Relaxed structures: amorphous SiO2/HfO2 with an oxide layer of 75% Ta and 25% Nd

Each slab has the added oxide between SiO2 below and HfO2 above. Learned potentials melted, quenched and relaxed it. DFT then relaxed only its middle, for up to 12 steps.

A slab (Hf24Nd2O114Si24Ta6), relaxed in r2SCAN:
170
Lattice="10.5 0 0 0 10.5 0 0 0 30" pbc="T T F"
O 9.397 2.346 5.347
O 0.727 4.237 5.38
O 8.346 4.826 5.354
Si 9.644 3.925 5.748
O 1.41 1.772 5.816
O 10.32 10.194 5.837
O 3.377 3.662 6.024
O 6.551 6.678 5.96
Si 10.37 1.303 6.133
Si 1.814 3.294 6.227
O 2.364 9.515 6.341
Si 7.235 5.285 6.47
O 6.019 4.172 6.615
O 4.699 8.564 6.566
Si 0.819 9.331 6.792
O 4.219 6.012 6.885
Si 4.443 4.417 7.008
Si 5.361 7.169 6.952
O 0.429 7.787 7.121
O 9.6 4.135 7.335
Si 3.451 9.07 7.47
O 9.992 1.498 7.714
O 1.483 3.366 7.825
O 7.773 5.666 7.98
O 2.749 7.837 8.307
O 0.869 9.965 8.292
O 4.112 3.984 8.532
Si 0.24 4.218 8.454
Si 1.226 7.245 8.469
O 5.928 7.349 8.48
O 4.053 10.207 8.473
O 0.948 5.666 8.565
Si 10.428 0.563 8.967
Si 7.171 6.585 9.182
O 9.043 10.448 9.523
O 6.39 0.459 9.714
Si 4.77 0.28 9.794
O 9.897 3.753 9.754
Si 3.747 3.291 9.933
O 8.211 7.634 9.891
O 0.773 7.794 9.915
O 4.107 1.729 9.955
O 0.774 1.246 10.142
O 2.184 3.442 10.399
O 6.655 5.656 10.402
Si 7.821 0.413 10.479
O 8.229 1.923 10.997
O 4.43 9.802 11.027
Si 9.21 3.237 11.148
O 4.65 3.987 11.055
Si 1.319 2.326 11.221
Si 8.388 8.183 11.436
Si 0.942 8.075 11.486
O 7.721 9.68 11.572
O 1.926 9.335 11.824
O 8.448 4.456 11.863
Si 7.218 5.504 11.918
O 0.023 2.878 12.023
O 9.912 8.332 11.96
O 2.28 1.697 12.315
O 1.561 6.803 12.277
Si 3.501 9.427 12.296
O 7.711 7.007 12.381
Si 4.665 4.207 12.643
O 3.881 7.935 12.819
O 6.118 4.895 12.944
O 3.525 5.254 13.042
Si 2.872 6.708 13.257
O 3.802 0.064 13.432
O 4.442 2.776 13.391
Si 3.293 1.609 13.563
O 2.46 6.854 14.779
O 9.042 9.846 14.845
O 2.521 1.872 14.947
O 6.66 1.716 15.103
Ta 7.456 0.11 15.467
O 6.294 9.145 15.535
O 9.049 4.882 15.714
O 9.633 1.928 15.823
Nd 9.416 7.137 15.904
O 0.859 8.922 15.899
Hf 10.362 0.027 16.445
O 3.755 4.016 16.365
Hf 2.365 7.719 16.535
O 3.821 9.156 16.483
Ta 2.58 2.659 16.707
Nd 5.854 3.213 16.713
Ta 9.61 3.511 16.817
O 1.02 3.74 16.88
O 0.767 6.576 17.1
O 4.38 6.808 17.111
O 7.529 7.171 17.105
Ta 5.407 8.45 17.108
O 8.072 0.205 17.212
O 1.287 1.115 17.262
O 4.22 1.567 17.264
O 7.925 3.015 17.699
O 10.318 9.965 18.365
O 5.37 9.883 18.451
O 9.518 5.063 18.627
O 5.903 4.892 18.663
O 9.984 2.463 18.752
O 2.507 7.698 18.761
O 2.594 2.425 18.887
O 2.533 5.169 18.948
Hf 8.062 1.301 19.022
O 6.02 2.016 19.036
Hf 7.825 6.444 19.036
O 5.954 7.523 18.966
O 9.519 7.583 18.99
O 2.609 10.447 19.041
Hf 0.758 6.332 19.12
Ta 4.23 1.029 19.185
Hf 4.273 6.175 19.159
Ta 0.848 0.974 19.307
O 7.597 9.991 19.937
O 9.57 0.692 20.225
Hf 6.092 3.689 20.36
Hf 2.53 3.774 20.444
Hf 9.529 3.787 20.364
Hf 2.593 8.904 20.423
Hf 6.006 8.932 20.42
Hf 9.559 9.116 20.375
O 7.779 4.906 20.497
O 0.713 4.849 20.621
O 4.358 4.789 20.691
O 0.962 10.056 20.748
O 4.396 10.169 20.705
O 4.238 2.269 20.779
O 7.825 2.43 20.792
O 4.243 7.521 20.825
O 0.873 7.576 20.823
O 7.76 7.631 20.845
O 0.961 2.307 20.854
O 2.569 3.483 22.509
O 6.069 3.485 22.51
O 9.563 3.487 22.511
O 2.568 8.735 22.521
O 6.07 8.737 22.522
O 9.562 8.738 22.523
O 2.571 0.956 22.706
O 6.072 0.957 22.71
O 9.57 0.958 22.71
O 2.571 6.209 22.713
O 6.073 6.21 22.714
O 9.572 6.211 22.717
Hf 0.821 2.072 22.992
Hf 4.322 2.071 22.992
Hf 7.82 2.075 22.995
Hf 0.821 7.324 23.006
Hf 4.323 7.323 23.006
Hf 7.821 7.327 23.009
Hf 2.571 4.734 24.095
Hf 6.072 4.734 24.098
Hf 9.571 4.735 24.098
Hf 2.571 9.99 24.101
Hf 6.071 9.989 24.104
Hf 9.57 9.991 24.105
O 0.822 0.637 24.523
O 4.32 0.637 24.524
O 7.821 0.638 24.526
O 0.82 3.442 24.463
O 4.321 3.441 24.464
O 7.819 3.442 24.47
O 0.825 5.882 24.529
O 4.321 5.881 24.528
O 7.823 5.883 24.53
O 0.818 8.695 24.476
O 4.32 8.694 24.478
O 7.818 8.695 24.484

A slab (Hf24Nd2O114Si24Ta6), relaxed in r2SCAN:
170
Lattice="10.5 0 0 0 10.5 0 0 0 30" pbc="T T F"
O 9.19 0.723 5.379
O 6.332 1.3 5.358
O 3.861 0.31 5.521
O 1.359 10.039 5.605
O 3.289 8.157 5.785
O 3.444 5.372 5.938
Si 7.74 1.018 6.132
Si 10.483 0.13 6.25
Si 4.929 1.329 6.212
Si 2.856 9.693 6.167
O 4.402 2.863 6.292
Si 3.821 6.833 6.564
O 5.456 6.79 6.581
O 1.947 3.514 6.937
Si 3.469 4.04 6.887
O 7.414 4.981 6.851
O 8.003 7.577 6.947
O 7.447 10.14 6.914
O 0.426 1.409 7.12
O 7.867 2.301 7.119
O 9.841 3.925 7.085
O 9.927 9.384 7.123
Si 6.879 6.454 7.276
Si 0.567 2.962 7.511
Si 8.284 3.799 7.547
Si 8.409 9.022 7.552
O 5.157 0.792 7.745
O 3.045 9.826 7.798
O 3.082 6.84 8.042
O 3.98 4.497 8.392
O 5.314 8.679 8.565
Si 4.472 10.071 8.571
O 6.716 6.516 8.895
O 0.556 2.949 9.129
O 8.104 3.951 9.139
O 8.279 9.181 9.144
Si 3.279 5.814 9.254
O 1.668 5.937 9.66
Si 5.728 7.511 9.691
O 4.388 10.461 10.117
O 4.425 6.628 10.178
O 2.129 1.186 10.366
O 9.631 7.277 10.415
Si 0.8 2.111 10.481
O 5.72 3.863 10.484
Si 8.385 8.386 10.546
Si 7.36 3.958 10.59
O 10.039 1.124 10.721
Si 0.694 6.764 10.695
O 6.798 7.973 10.861
O 3.152 4.361 11.119
O 1.503 8.121 11.081
Si 3.392 0.613 11.186
O 7.709 2.658 11.524
Si 4.515 3.536 11.512
O 7.848 5.24 11.476
O 8.703 9.5 11.684
O 4.194 1.924 11.804
O 1.008 3.054 11.801
O 0.701 5.631 11.855
Si 9.697 0.227 12.029
Si 1.78 4.451 12.182
O 3.031 9.942 12.25
Si 1.707 8.986 12.443
O 0.542 10.086 12.595
O 4.956 3.896 13.029
Si 8.132 2.505 13.09
Si 8.244 5.456 13.053
O 9.109 1.226 13.172
O 9.329 6.572 13.432
O 8.667 3.959 13.593
O 2.364 4.704 13.644
O 1.666 7.909 13.656
O 6.909 6.019 13.832
O 6.87 2.118 14.07
Ta 5.04 2.43 14.278
O 4.243 0.834 14.469
O 4.77 8.181 14.541
Nd 2.881 6.533 14.95
Hf 10.071 7.606 14.98
O 7.946 8.438 14.959
Ta 6.264 7.304 15.073
O 0.277 9.405 15.122
O 0.623 5.949 15.819
O 5.119 5.882 15.822
O 4.593 3.222 15.89
O 6.55 0.172 16.45
Nd 4.32 9.932 16.364
Ta 7.993 9.574 16.65
O 2.423 8.39 16.735
O 9.393 0.247 16.856
O 6.338 8.013 16.887
O 9.504 7.971 16.944
Hf 0.84 9.953 16.895
O 2.455 0.652 16.968
O 2.102 3.402 16.961
Ta 4.675 4.65 17.232
Ta 0.931 4.846 17.368
O 2.86 5.772 17.391
O 9.812 3.76 17.487
O 6.325 3.896 17.681
Hf 2.546 2.091 18.463
O 4.535 1.085 18.638
O 5.069 6.089 18.57
O 0.673 6.347 18.61
O 7.869 9.188 18.609
O 0.658 1.02 18.668
Hf 2.514 7.621 18.731
O 4.352 8.765 18.67
O 0.841 8.908 18.722
O 7.866 6.549 18.773
O 7.924 1.607 18.917
O 4.014 3.666 18.963
Hf 6.193 7.814 18.983
Hf 6.076 2.459 19.11
Ta 9.885 2.642 19.078
Hf 9.596 7.684 19.067
O 1.098 3.441 19.288
O 9.063 3.823 20.2
Hf 7.915 0.039 20.305
Hf 4.326 10.272 20.279
O 6.227 3.989 20.408
Hf 4.498 5.223 20.352
Hf 7.862 5.345 20.392
O 2.966 6.476 20.418
O 2.599 9.167 20.406
O 6.176 9.297 20.421
O 9.574 9.284 20.449
Hf 0.886 10.317 20.362
O 2.627 1.24 20.546
O 6.084 1.263 20.787
O 9.715 1.312 20.75
O 6.079 6.59 20.78
O 9.418 6.622 20.787
O 0.873 0.145 22.42
O 4.37 0.146 22.422
O 7.872 0.146 22.421
O 0.874 5.396 22.424
O 4.371 5.396 22.425
O 7.869 5.397 22.425
O 0.871 2.667 22.613
O 4.371 2.668 22.617
O 7.872 2.668 22.616
O 0.871 7.917 22.615
O 4.374 7.92 22.614
O 7.87 7.918 22.618
Hf 2.62 1.55 22.905
Hf 9.621 1.55 22.905
Hf 6.121 1.551 22.906
Hf 2.622 6.8 22.908
Hf 6.12 6.799 22.911
Hf 9.621 6.8 22.91
Hf 0.872 4.133 24.003
Hf 4.37 4.134 24.006
Hf 7.871 4.134 24.004
Hf 0.872 9.385 24.002
Hf 4.373 9.385 24.003
Hf 7.872 9.383 24.004
O 2.62 0.174 24.378
O 6.122 0.168 24.373
O 9.621 0.17 24.374
O 2.618 2.982 24.432
O 6.122 2.979 24.435
O 9.622 2.98 24.433
O 2.621 5.424 24.381
O 6.118 5.419 24.38
O 9.621 5.421 24.378
O 2.622 8.234 24.431
O 6.12 8.228 24.44
O 9.622 8.23 24.436

A slab (Hf24Nd2O114Si24Ta6), relaxed in r2SCAN:
170
Lattice="10.5 0 0 0 10.5 0 0 0 30" pbc="T T F"
O 3.067 4.83 5.444
O 4.667 7.1 5.512
O 5.625 4.54 5.563
O 2.52 8.545 5.639
O 5.421 1.825 5.824
O 1.335 2.779 5.853
O 0.708 10.421 5.896
Si 4.436 5.567 5.957
O 0.04 7.7 5.973
O 4.965 9.688 5.956
O 9.241 5.176 6.084
Si 4.02 8.399 6.248
O 3.071 0.876 6.345
O 7.597 3.036 6.322
Si 5.995 3.208 6.428
Si 1.106 8.886 6.356
Si 1.522 1.25 6.459
Si 2.011 4.146 6.486
Si 4.64 0.647 6.59
Si 10.241 6.297 6.751
O 1.077 5.396 6.939
Si 8.636 4.002 7.053
O 4.352 5.691 7.578
O 9.753 3.099 7.794
O 2.792 3.655 7.839
O 3.855 8.33 7.878
O 1.115 1.322 8.004
O 5.402 3.393 7.953
O 1.316 8.785 7.983
O 5.012 0.699 8.174
O 7.817 4.798 8.21
O 9.558 6.74 8.171
Si 4.153 4.334 8.437
Si 10.461 2.067 8.812
Si 2.661 8.774 8.9
Si 8.626 5.834 9.139
O 9.435 1.016 9.492
O 3.075 10.155 9.612
Si 4.492 0.435 9.704
O 7.536 6.729 9.896
O 4.133 4.678 9.967
O 2.407 7.645 9.997
O 0.552 2.916 10.085
O 9.449 4.959 10.174
O 5.542 10.006 10.55
O 4.244 1.744 10.634
O 8.152 9.656 10.721
O 1.436 5.29 10.768
Si 0.192 4.263 10.931
Si 8.99 0.541 10.966
Si 2.06 6.698 11.237
Si 7.161 6.444 11.427
Si 4.412 5.08 11.497
Si 6.742 9.49 11.465
O 5.98 5.399 11.654
O 8.025 1.511 11.811
O 3.49 6.331 11.931
O 6.552 7.9 11.894
O 10.25 0.193 11.954
Si 4.168 2.199 12.206
O 1.029 7.48 12.204
O 4.083 3.792 12.366
O 8.402 6.157 12.363
O 10.283 4.052 12.474
O 2.838 1.687 12.959
O 5.481 1.695 12.986
O 6.856 9.919 13.054
Si 10.224 0.049 13.557
Ta 7.256 1.678 13.671
O 7.725 3.424 13.687
Hf 9.116 4.987 13.815
Si 0.728 7.625 13.794
O 4.997 7.786 14.042
O 10.263 8.969 14.031
Ta 6.736 8.145 14.104
O 8.921 0.657 14.333
O 0.935 0.769 14.314
Si 2.085 1.906 14.381
O 10.446 6.376 14.403
O 2.173 7.848 14.472
O 7.467 6.451 14.691
O 1.568 3.306 14.92
O 3.77 5.405 14.966
Ta 3.649 7.149 15.448
O 3.154 1.448 15.592
O 6.679 1.629 15.565
O 7.08 9.089 15.639
O 8.749 4.459 15.916
O 4.237 9.054 16.082
O 5.819 4.005 16.507
Hf 6.999 5.595 16.508
O 1.475 9.711 16.494
Nd 2.836 4.19 16.615
O 5.434 6.932 16.618
Nd 9.668 10.126 16.706
Ta 3.112 10.429 16.757
O 2.584 6.684 16.996
Ta 5.894 2.193 17.24
Hf 6 8.829 17.427
O 5.241 0.34 17.506
O 10.249 1.698 17.609
Hf 9.354 3.512 17.572
O 7.74 7.269 17.647
O 0.516 4.509 17.908
O 4.217 2.772 18.115
O 7.757 10.008 18.078
O 7.389 2.47 18.346
O 7.888 4.956 18.422
O 2.789 0.529 18.497
O 4.11 8.575 18.588
O 3.946 5.278 18.745
O 0.247 9.923 18.868
Hf 2.846 6.945 18.976
O 0.729 6.901 19.248
Ta 7.745 6.841 19.516
Hf 0.469 1.407 19.58
O 6.442 8.286 19.567
O 1.789 3.075 19.815
O 9.574 3.204 19.755
Hf 0.497 4.83 19.925
Hf 3.775 3.769 19.961
Hf 3.737 9.998 20.003
Hf 7.549 10 20.034
Hf 7.402 3.854 20.149
O 8.877 8.285 20.244
Hf 0.433 8.63 20.286
O 5.635 3.153 20.405
O 6.399 5.735 20.356
O 2.449 8.415 20.417
O 5.67 0.232 20.509
O 9.23 0.62 20.577
O 2.335 5.52 20.595
O 9.128 5.681 20.555
O 2.033 0.509 20.693
O 0.475 4.432 22.202
O 3.972 4.431 22.203
O 7.472 4.431 22.201
O 0.474 9.682 22.2
O 3.973 9.681 22.201
O 7.474 9.682 22.198
O 0.475 1.709 22.395
O 3.975 1.708 22.395
O 7.474 1.708 22.394
O 0.475 6.959 22.395
O 3.974 6.957 22.398
O 7.475 6.958 22.394
Hf 2.224 0.596 22.685
Hf 5.724 0.595 22.684
Hf 9.225 0.596 22.683
Hf 2.223 5.845 22.687
Hf 5.724 5.844 22.686
Hf 9.225 5.845 22.686
Hf 0.475 3.18 23.784
Hf 3.975 3.18 23.786
Hf 7.474 3.18 23.785
Hf 0.475 8.432 23.785
Hf 3.975 8.431 23.785
Hf 7.475 8.431 23.782
O 2.225 2.033 24.209
O 5.724 2.035 24.209
O 9.224 2.033 24.208
O 2.221 4.475 24.161
O 5.724 4.476 24.16
O 9.224 4.474 24.158
O 2.224 7.284 24.21
O 5.726 7.286 24.208
O 9.225 7.284 24.21
O 2.222 9.726 24.159
O 5.725 9.726 24.158
O 9.223 9.725 24.155

A slab (Hf24Nd2O114Si24Ta6), relaxed in r2SCAN:
170
Lattice="10.5 0 0 0 10.5 0 0 0 30" pbc="T T F"
O 4.816 9.271 5.437
O 5.303 1.534 5.564
O 7.318 10.379 5.649
O 2.946 6.941 5.66
O 1.127 8.597 5.751
O 5.71 4.229 5.864
Si 5.718 0.02 6.011
O 1.994 0.681 6.081
O 5.503 6.865 6.145
O 0.053 6.23 6.228
Si 4.252 7.87 6.153
Si 1.434 7.113 6.346
Si 5.011 2.874 6.446
O 3.381 3.003 6.412
O 7.854 5.862 6.363
O 9.991 10.393 6.354
O 0.699 2.908 6.521
O 8.59 2.023 6.638
Si 1.025 9.971 6.58
Si 8.499 0.38 6.66
Si 6.28 5.552 6.652
Si 2.096 2.129 6.837
Si 9.253 5.872 7.196
Si 9.8 2.844 7.368
O 5.594 0.103 7.634
O 3.852 8.416 7.62
O 9.397 4.352 7.734
O 5.571 2.79 7.99
O 1.685 7.072 7.966
O 1.512 9.627 8.11
O 8.112 10.235 8.104
O 6.005 5.307 8.253
O 2.183 1.842 8.441
O 9.069 6.907 8.459
Si 2.499 8.381 8.502
O 10.091 1.973 8.704
Si 6.66 10.375 8.816
Si 5.738 3.947 9.129
Si 0.983 1.815 9.547
O 6.083 9.018 9.474
O 7.093 3.557 9.924
O 6.772 0.96 10.018
O 4.527 4.166 10.133
Si 9.114 7.19 10.094
O 2.327 8.561 10.107
O 4.823 6.796 10.293
O 10.08 8.508 10.258
O 0.915 0.419 10.357
O 1.279 3.104 10.452
O 7.571 7.339 10.634
Si 6.029 7.883 10.601
Si 0.943 9.331 10.659
Si 7.322 2.247 10.868
Si 4.271 5.467 11.081
O 9.692 6.038 11.127
O 2.699 5.252 11.414
O 8.759 2.204 11.583
Si 1.926 3.809 11.759
O 5.58 8.556 12.004
O 6.382 2.485 12.194
O 1.091 9.287 12.266
O 5.263 5.428 12.366
O 2.878 2.812 12.535
O 0.588 4.268 12.604
Si 10.256 5.654 12.617
O 0.699 6.833 13.134
O 3.143 7.839 13.082
Nd 4.6 1.581 13.26
Si 1.574 8.165 13.307
Si 4.628 8.483 13.335
Nd 8.216 2.946 13.618
O 9.114 5.313 13.774
O 4.481 9.944 13.92
Si 5.355 5.725 13.954
O 5.378 7.337 14.268
O 6.739 5.027 14.5
O 4.023 5.088 14.579
O 6.628 1.754 14.827
O 1.186 8.733 14.772
O 3.811 2.129 15.32
Ta 8.246 5.863 15.596
O 9.569 7.198 15.764
O 1.353 1.71 16.048
Hf 3.561 3.935 16.055
O 8.89 1.86 16.172
O 6.875 9.733 16.233
O 6.907 6.854 16.437
Ta 6.978 1.046 16.531
Ta 0.398 8.403 16.468
Hf 3.311 0.866 16.82
O 4.183 9.33 16.779
O 9.589 9.89 16.827
O 1.867 4.618 16.862
O 8.765 4.667 16.888
Ta 10.441 1.206 17.051
O 5.155 4.409 17.052
O 1.602 10.009 17.097
O 1.835 7.425 17.164
Hf 5.89 8.338 17.243
O 5.338 1.345 17.286
O 2.997 2.62 17.999
O 0.018 2.871 18.34
Hf 2.836 8.793 18.255
O 7.673 0.644 18.503
O 10.235 8.065 18.494
O 7.27 3.172 18.65
Ta 1.805 4.154 18.659
O 3.424 0.174 18.833
O 4.486 7.619 18.775
O 0.036 0.417 18.898
Hf 5.612 4.443 18.907
O 0.156 5.305 18.907
O 7.344 5.626 18.872
O 7.106 8.469 18.901
Ta 8.881 4.312 18.973
O 3.518 5.018 19.089
Hf 8.937 9.587 19.083
O 2.076 8.017 20.021
O 5.225 2.895 20.11
Hf 3.609 1.529 20.238
Hf 7.066 1.658 20.183
O 1.892 2.944 20.247
Hf 0.223 6.991 20.202
Hf 3.548 6.612 20.336
Hf 7.364 7.019 20.336
Hf 0.236 1.734 20.359
O 8.987 3.016 20.395
O 9.014 8.186 20.643
O 8.942 5.644 20.67
O 5.501 5.882 20.697
O 8.81 0.407 20.772
O 5.453 0.484 20.762
O 1.797 5.648 20.808
O 1.859 0.517 20.878
O 0.153 1.608 22.416
O 3.653 1.613 22.41
O 7.149 1.609 22.411
O 0.15 6.858 22.42
O 3.655 6.862 22.418
O 7.151 6.859 22.42
O 0.154 4.331 22.611
O 3.648 4.336 22.612
O 7.149 4.335 22.611
O 0.15 9.583 22.607
O 3.649 9.587 22.615
O 7.152 9.581 22.61
Hf 1.899 0.199 22.897
Hf 5.402 0.196 22.898
Hf 8.9 0.197 22.897
Hf 1.9 5.447 22.904
Hf 5.399 5.449 22.905
Hf 8.902 5.448 22.902
Hf 0.151 2.862 23.998
Hf 3.65 2.859 23.997
Hf 7.149 2.861 23.995
Hf 0.151 8.114 23.999
Hf 3.65 8.112 24.002
Hf 7.151 8.11 24.002
O 1.908 1.566 24.37
O 5.402 1.566 24.369
O 8.893 1.569 24.367
O 1.899 4.006 24.43
O 5.396 4.006 24.426
O 8.902 4.008 24.422
O 1.907 6.819 24.374
O 5.401 6.816 24.379
O 8.902 6.818 24.375
O 1.896 9.259 24.424
O 5.402 9.256 24.423
O 8.901 9.26 24.423

A slab (Hf24Nd2O114Si24Ta6), relaxed in r2SCAN:
170
Lattice="10.5 0 0 0 10.5 0 0 0 30" pbc="T T F"
O 3.835 1.949 5.455
O 5.42 7.312 5.454
O 4.566 9.791 5.537
O 7.179 9.641 5.615
O 4.214 4.76 5.702
O 2.009 0.063 5.889
O 0.617 8.298 5.946
O 9.753 10.49 5.947
O 2.869 7.014 5.993
Si 5.799 8.831 6.02
Si 3.579 0.453 6.098
O 0.619 5.64 6.081
Si 4.319 6.324 6.197
O 7.817 1.751 6.304
Si 3.627 3.347 6.301
Si 8.202 0.136 6.427
Si 0.658 9.84 6.443
O 2.006 3.444 6.479
Si 1.352 7.005 6.541
O 9.778 3.491 6.589
Si 0.667 4.243 6.911
Si 8.435 2.931 7.289
O 5.976 8.555 7.613
O 3.978 0.544 7.676
O 4.425 3.103 7.697
O 7.401 4.099 7.812
O 4.625 6.351 7.8
O 8.092 10.269 8.022
O 0.725 9.852 8.052
O 1.272 7.04 8.175
Si 4.677 1.736 8.535
O 0.771 4.534 8.51
Si 5.634 7.336 8.626
O 8.822 2.155 8.656
O 6.238 1.427 8.859
Si 1.303 8.561 8.992
Si 7.788 0.97 9.07
O 6.863 6.361 9.076
O 2.908 8.899 9.232
Si 7.071 4.763 9.277
O 3.705 1.801 9.804
O 5.225 8.042 10.01
O 5.874 4.005 10.124
Si 1.119 4.665 10.051
O 2.573 5.383 10.223
O 8.339 4.623 10.264
O 0.677 8.52 10.445
Si 3.881 8.758 10.502
O 7.998 0.608 10.625
O 1.096 3.181 10.683
O 0.096 5.594 10.896
Si 3.719 1.252 11.303
O 4.157 10.16 11.294
Si 9.066 5.528 11.377
O 8.464 7.026 11.457
Si 3.146 5.981 11.608
O 3.271 7.638 11.565
Si 5.383 3.822 11.683
Si 8.802 0.502 12.027
O 2.243 1.228 11.952
O 10.105 1.451 12.004
Si 0.992 2.273 12.012
O 4.688 2.366 12.005
O 4.446 5.123 11.989
O 9.234 9.438 12.215
O 6.576 3.894 12.739
O 2.01 5.843 12.744
Si 8.591 8.012 12.741
Nd 1.058 8.42 12.667
O 8.928 4.882 12.867
O 7.842 0.885 13.277
O 1.185 3.249 13.288
O 7.149 8.251 13.369
O 9.737 7.458 13.748
Si 7.63 4.506 13.798
O 0.853 10.205 14.042
O 4.546 7.488 14.319
Ta 1.76 4.741 14.35
O 6.974 5.803 14.567
O 8.12 3.3 14.782
O 3.361 4.13 14.923
Ta 6.979 0.971 14.982
Ta 6.353 7.669 15.014
O 5.578 2.153 15.138
O 1.827 6.72 15.063
O 6.286 9.802 15.183
O 0.32 4.503 15.56
O 2.8 9.639 15.726
Ta 3.26 7.852 15.786
Ta 0.948 10.387 15.872
O 0.202 1.618 16.08
Nd 9.962 6.74 16.268
O 10.377 9.01 16.318
Hf 9.379 3.138 16.364
O 7.711 7.781 16.391
O 8.029 1.261 16.53
Hf 4.552 3.295 16.451
O 5.075 7.71 16.656
O 3.326 1.963 16.949
O 8.587 4.934 16.935
O 3.69 4.975 17.379
O 2.716 7.474 17.503
O 5.962 3.327 18.037
O 0.794 5.854 18.196
O 1.305 10.491 18.16
O 6.48 10.056 18.281
O 8.784 2.863 18.398
O 1.074 3.091 18.431
Hf 7.498 8.226 18.441
O 6.36 6.45 18.535
Hf 4.37 7.006 18.57
Hf 7.971 0.939 18.682
Hf 2.501 1.522 18.72
Ta 2.323 4.768 18.715
Hf 7.659 4.903 18.749
O 9.021 9.664 18.74
O 8.938 6.879 18.801
O 3.388 3.32 19.526
O 4.072 8.643 19.532
O 4.197 1.025 19.645
O 3.246 5.953 19.791
Hf 0.207 10.064 19.848
Hf 5.296 2.897 19.97
Hf 10.263 3.006 20.017
Hf 10.477 6.371 19.993
Hf 5.375 9.937 20.022
O 9.374 1.168 20.143
O 9.167 4.723 20.129
O 6.669 1.312 20.303
O 0.813 8.207 20.339
O 6.523 4.417 20.404
O 6.806 8.466 20.376
O 1.355 1.261 20.453
O 1.166 4.663 20.477
O 0.098 2.958 22.103
O 5.343 2.974 22.101
O 0.102 6.461 22.104
O 5.346 6.464 22.102
O 0.095 9.967 22.097
O 5.345 9.961 22.094
O 2.622 2.968 22.301
O 7.871 2.967 22.296
O 2.625 6.465 22.297
O 7.877 6.462 22.291
O 2.622 9.966 22.289
O 7.869 9.963 22.3
Hf 1.507 1.215 22.583
Hf 6.759 1.216 22.583
Hf 1.509 4.716 22.589
Hf 6.756 4.716 22.586
Hf 1.509 8.216 22.581
Hf 6.758 8.211 22.582
Hf 4.093 2.967 23.687
Hf 9.343 2.963 23.685
Hf 4.094 6.466 23.687
Hf 9.342 6.461 23.684
Hf 4.093 9.965 23.677
Hf 9.345 9.962 23.682
O 5.385 1.217 24.05
O 0.136 1.211 24.057
O 2.946 1.214 24.108
O 8.196 1.216 24.11
O 0.136 4.711 24.058
O 2.945 4.719 24.118
O 5.387 4.718 24.061
O 8.195 4.716 24.113
O 0.136 8.218 24.051
O 2.946 8.219 24.108
O 5.386 8.216 24.054
O 8.196 8.208 24.11
